Relaxed crystal structures

Li3Mo4O8 (C2), relaxed in r2SCAN+U:
{"group": "C2", "cell": {"a": 10.638, "b": 6.171, "c": 6.155, "beta": 124.75}, "sites": [["Li", "2a", 0, 0, 0], ["Li", "4c", 0.2338, 0.3112, 0.4713], ["Mo", "2b", 0, 0.0369, 0.5], ["Mo", "2b", 0, 0.542, 0.5], ["Mo", "4c", 0.2486, 0.7664, 0.0002], ["O", "4c", 0.0047, 0.2766, 0.7299], ["O", "4c", 0.005, 0.8041, 0.736], ["O", "4c", 0.2373, 0.0159, 0.746], ["O", "4c", 0.245, 0.5179, 0.7514]]}

Li4Mo5O10 (C2/m), relaxed in r2SCAN+U:
{"group": "C2/m", "cell": {"a": 5.292, "b": 15.578, "c": 5.236, "beta": 108.2}, "sites": [["Mo", "2a", 0, 0, 0], ["Mo", "4g", 0, 0.2018, 0], ["Mo", "4g", 0, 0.4054, 0], ["Li", "4h", 0, 0.0985, 0.5], ["Li", "4h", 0, 0.3172, 0.5], ["O", "4i", 0.767, 0, 0.2392], ["O", "8j", 0.2262, 0.0992, 0.2268], ["O", "8j", 0.7301, 0.1953, 0.2354]]}

Li5Mo6O12 (P-1), relaxed in r2SCAN+U:
{"group": "P-1", "cell": {"a": 8.174, "b": 6.132, "c": 6.144, "alpha": 88.13, "beta": 55.1, "gamma": 98.74}, "sites": [["Mo", "1a", 0, 0, 0], ["Mo", "1c", 0, 0.5, 0], ["Mo", "2i", 0.3214, 0.349, 0.0132], ["Mo", "2i", 0.3354, 0.8463, 0.0004], ["Li", "1b", 0, 0, 0.5], ["Li", "2i", 0.3337, 0.3239, 0.4932], ["Li", "2i", 0.3247, 0.8028, 0.4922], ["O", "2i", -0.0059, 0.2269, 0.2344], ["O", "2i", 0.0064, 0.7585, 0.2249], ["O", "2i", 0.6801, 0.8958, 0.229], ["O", "2i", 0.6752, 0.3965, 0.237], ["O", "2i", 0.3368, 0.0914, 0.2435], ["O", "2i", 0.3594, 0.5959, 0.2277]]}

LiMoO2 (P-1), relaxed in r2SCAN+U:
{"group": "P-1", "cell": {"a": 5.657, "b": 5.73, "c": 5.522, "alpha": 106.56, "beta": 89.91, "gamma": 119.07}, "sites": [["Mo", "2i", 0.0054, 0.2202, -0.0021], ["Mo", "2i", 0.4592, 0.2046, -0.0067], ["Li", "2i", 0.7445, 0.7405, 0.4797], ["Li", "2i", 0.2485, 0.7441, 0.4793], ["O", "2i", 0.8966, 0.0358, 0.2849], ["O", "2i", 0.3683, 1.0002, 0.2641], ["O", "2i", 0.3838, 0.511, 0.2374], ["O", "2i", 0.8626, 0.4864, 0.2099]]}

Li7Mo8O16 (Cm), relaxed in r2SCAN+U:
{"group": "Cm", "cell": {"a": 10.338, "b": 6.371, "c": 10.479, "beta": 107.61}, "sites": [["Li", "2a", 0, 0, 0], ["Li", "2a", 0.0303, 0, 0.523], ["Li", "2a", 0.5095, 0, 0.0069], ["Li", "4b", 0.2584, 0.2424, 0.005], ["Li", "4b", 0.2748, 0.2397, 0.521], ["Mo", "2a", 0.2686, 0, 0.2644], ["Mo", "2a", 0.269, 0, 0.7683], ["Mo", "2a", 0.7626, 0, 0.7588], ["Mo", "2a", 0.7675, 0, 0.2601], ["Mo", "4b", 0.0162, 0.2511, 0.761], ["Mo", "4b", 0.0179, 0.2509, 0.2645], ["O", "2a", 0.1302, 0, 0.8863], ["O", "2a", 0.1321, 0, 0.3819], ["O", "2a", 0.3982, 0, 0.6466], ["O", "2a", 0.4032, 0, 0.1447], ["O", "2a", 0.6307, 0, 0.8836], ["O", "2a", 0.6393, 0, 0.3719], ["O", "2a", 0.9004, 0, 0.1462], ["O", "2a", 0.9018, 0, 0.642], ["O", "4b", 0.1562, 0.2397, 0.6467], ["O", "4b", 0.1557, 0.2565, 0.1459], ["O", "4b", 0.3746, 0.2635, 0.3745], ["O", "4b", 0.383, 0.2563, 0.8858]]}

NaMo2O4 (P-1), relaxed in r2SCAN+U:
{"group": "P-1", "cell": {"a": 6.235, "b": 3.218, "c": 5.836, "alpha": 89.87, "beta": 105.81, "gamma": 121.08}, "sites": [["Na", "1b", 0, 0, 0.5], ["Mo", "1c", 0, 0.5, 0], ["Mo", "1e", 0.5, 0.5, 0], ["O", "2i", 0.2118, 0.1911, 0.1866], ["O", "2i", 0.2547, 0.7558, 0.8052]]}
